Relaxed structures: MoPt4

In MoPt4, a fraction x of the Mo atoms was replaced by W. Every composition used one cell of 15 atoms with 3 of these sites, and the atoms and the lattice relaxed.

Mo2WPt12 (I4/m), relaxed in PBEsol (VASP):
{"group": "I4/m", "cell": {"a": 6.202, "c": 11.664}, "sites": [["Mo", "4e", 0, 0, 0.3335], ["Pt", "8h", 0.1028, 0.7047, 0.5], ["Pt", "16i", 0.1025, 0.705, 0.1666], ["W", "2a", 0, 0, 0]]}

MoW2Pt12 (I4/m), relaxed in PBEsol (VASP):
{"group": "I4/m", "cell": {"a": 6.206, "c": 11.668}, "sites": [["Mo", "2b", 0, 0, 0.5], ["Pt", "8h", 0.1025, 0.7053, 0], ["Pt", "16i", 0.1029, 0.705, 0.3332], ["W", "4e", 0, 0, 0.1669]]}
